Relaxed crystal structures

GdTaSi (P4/nmm), relaxed in r2SCAN:
{"group": "P4/nmm", "origin": 2, "cell": {"a": 3.985, "c": 7.943}, "sites": [["Gd", "2c", 0.25, 0.25, 0.3545], ["Ta", "2a", 0.75, 0.25, 0], ["Si", "2c", 0.25, 0.25, 0.7699]]}

YFeAl4 (Pmma), relaxed in r2SCAN:
{"group": "Pmma", "cell": {"a": 7.623, "b": 4.004, "c": 6.729}, "sites": [["Y", "2e", 0.25, 0, 0.3785], ["Fe", "2e", 0.25, 0, 0.8082], ["Al", "2a", 0, 0, 0], ["Al", "2f", 0.25, 0.5, 0.0399], ["Al", "4j", 0.0696, 0.5, 0.6945]]}

YFeAl4 (P21/m), relaxed in r2SCAN:
{"group": "P2_1/m", "cell": {"a": 4.101, "b": 6.479, "c": 8.065, "beta": 103.51}, "sites": [["Y", "2e", 0.3925, 0.25, 0.7619], ["Fe", "2e", 0.6917, 0.25, 0.4518], ["Al", "2a", 0, 0, 0], ["Al", "2e", 0.5716, 0.25, 0.1538], ["Al", "4f", 0.1642, 0.0531, 0.3708]]}

GdTaSi (I4/mmm), relaxed in r2SCAN:
{"group": "I4/mmm", "cell": {"a": 3.98, "c": 15.917}, "sites": [["Gd", "4e", 0, 0, 0.3229], ["Ta", "4c", 0, 0.5, 0], ["Si", "4e", 0, 0, 0.1171]]}
